Relaxed structures from a DFT study of B at the coincidence interface of Rh(111) with O-terminated α-quartz SiO2(0001)

They can include metastable forms and reference structures, such as a clean host or a free molecule. Learned potentials proposed many of the starting structures, and made any amorphous part.

A slab (BO48Rh91Si20, net moment 5.7 μB), relaxed in r2SCAN with the first 25 atoms held:
160
Lattice="9.4058 2.3273 0 -6.7184 6.982 0 0 0 39.36" pbc="T T F"
Si 6.759 2.801 15.211
Si -1.368 5.138 15.159
Si 3.538 5.823 15.162
Si 2.086 1.313 15.308
O 3.373 4.377 15.846
O -1.417 3.805 16.044
O 6.399 4.162 15.973
O -1.533 6.417 16.189
O -4.511 6.906 16.183
O 1.36 2.375 16.344
O -0.164 8.589 16.314
O 3.611 6.901 16.414
Rh -2.983 6.443 17.659
Rh 3.714 4.147 17.835
Rh -0.254 1.803 17.93
Rh 5.121 1.808 17.916
Rh 1.062 4.144 17.946
Rh 6.403 4.155 17.924
Rh -0.327 6.392 17.92
Rh 5.032 6.444 17.935
Rh -5.687 6.505 17.917
Rh 1.053 8.769 17.938
Rh 2.431 1.874 18.037
Rh -1.655 4.065 17.965
Rh 2.333 6.461 17.959
O -1.007 1.523 6.526
O 3.76 2.568 6.523
O -4.148 4.896 6.542
O 0.381 6.107 6.5
O 3.198 3.74 7.47
O -4.701 6.045 7.52
O -0.064 7.269 7.523
O -1.517 2.645 7.561
Si 0.859 6.035 8.043
Si -0.591 1.414 8.087
Si 4.126 2.561 8.1
Si -3.801 4.83 8.121
O 2.369 6.277 8.492
O 0.897 1.686 8.587
O 5.585 2.908 8.637
O -2.351 5.137 8.697
O 3.456 1.51 9.124
O 8.156 2.642 9.067
O 0.23 5.002 9.106
O 4.898 6.105 9.118
Si 1.97 1.363 9.744
Si 6.691 2.545 9.749
Si 3.395 5.96 9.693
Si -1.219 4.814 9.792
O 3.217 4.478 10.316
O -4.935 6.851 10.32
O -0.269 8.048 10.335
O -1.295 3.298 10.352
O 3.126 7.01 10.894
O 1.786 2.401 10.976
O 6.607 3.58 10.987
O -1.405 5.822 11.043
Si -5.677 6.042 11.512
Si -2.098 2.58 11.569
Si 2.478 3.737 11.561
Si -0.884 7.244 11.599
O -3.244 3.577 12.082
O 1.358 4.685 12.221
O 2.532 9.228 12.166
O -2.123 8.009 12.301
O 3.555 3.381 12.709
O -4.618 5.714 12.673
O 0.302 7.035 12.678
O -1.087 2.246 12.792
Si -3.703 4.544 13.284
Si -0.313 0.958 13.398
Si 4.353 2.175 13.425
Si 1.046 5.783 13.368
O 5.796 2.666 13.923
O 1.147 1.296 13.987
O -2.453 5.268 13.987
O 2.384 6.271 14.119
O 4.922 5.984 14.36
O 0.096 5.159 14.495
O 8.267 2.674 14.642
O 3.554 1.639 14.727
Rh 5.074 3.373 20.044
Rh 7.77 3.384 20.047
Rh 1.03 5.692 20.043
Rh 1.055 1.027 20.12
Rh 3.756 1.039 20.055
Rh -3.014 3.373 20.058
Rh -0.311 3.373 20.116
Rh 2.403 3.379 20.121
Rh -4.314 5.702 20.072
Rh -1.672 5.695 20.06
Rh 3.726 5.69 20.123
Rh -0.296 8.009 20.127
Rh 2.404 8.038 20.06
Rh -1.638 2.574 22.278
Rh 1.047 2.579 22.29
Rh 3.738 2.574 22.259
Rh 6.426 2.575 22.283
Rh 9.105 2.571 22.259
Rh -2.988 4.916 22.253
Rh -0.308 4.9 22.289
Rh 2.386 4.91 22.284
Rh 5.078 4.901 22.267
Rh -4.326 7.229 22.269
Rh -1.629 7.23 22.294
Rh 1.042 7.223 22.275
Rh 3.732 7.228 22.299
Rh -0.296 1.798 24.475
Rh 2.392 1.797 24.474
Rh 5.076 1.799 24.475
Rh -1.649 4.128 24.474
Rh 1.043 4.128 24.481
Rh 3.734 4.123 24.463
Rh 6.42 4.129 24.465
Rh -5.671 6.455 24.476
Rh -2.987 6.454 24.473
Rh -0.296 6.454 24.487
Rh 2.393 6.459 24.48
Rh 5.078 6.455 24.472
Rh 1.049 8.786 24.471
Rh 1.05 1.03 26.676
Rh 3.741 1.014 26.668
Rh -2.972 3.358 26.663
Rh -0.298 3.354 26.692
Rh 2.384 3.366 26.669
Rh 5.075 3.355 26.653
Rh 7.769 3.361 26.671
Rh -4.333 5.677 26.681
Rh -1.635 5.682 26.685
Rh 1.047 5.684 26.682
Rh 3.724 5.682 26.679
Rh -0.301 8.002 26.686
Rh 2.39 8.014 26.676
Rh 3.678 2.543 28.816
Rh 6.479 2.551 28.826
Rh 5.079 4.972 28.819
Rh -1.638 2.582 28.877
Rh 1.051 2.582 28.87
Rh 9.114 2.584 28.862
Rh -2.982 4.904 28.867
Rh -0.296 4.907 28.865
Rh 2.388 4.908 28.88
Rh -4.325 7.228 28.865
Rh -1.641 7.229 28.881
Rh 1.047 7.233 28.872
Rh 3.73 7.236 28.871
B 5.069 3.355 30.118
Rh -0.277 1.795 31.019
Rh 2.374 1.789 31.042
Rh 1.026 4.124 31.021
Rh -1.639 4.151 31.022
Rh -2.998 6.446 31.02
Rh -0.282 6.442 31.023
Rh -5.674 6.457 31.024
Rh 2.386 6.479 31.023
Rh 5.071 6.478 31.045
Rh 1.068 8.78 31.045
Rh 5.083 1.677 31.226
Rh 3.622 4.189 31.234
Rh 6.527 4.197 31.219
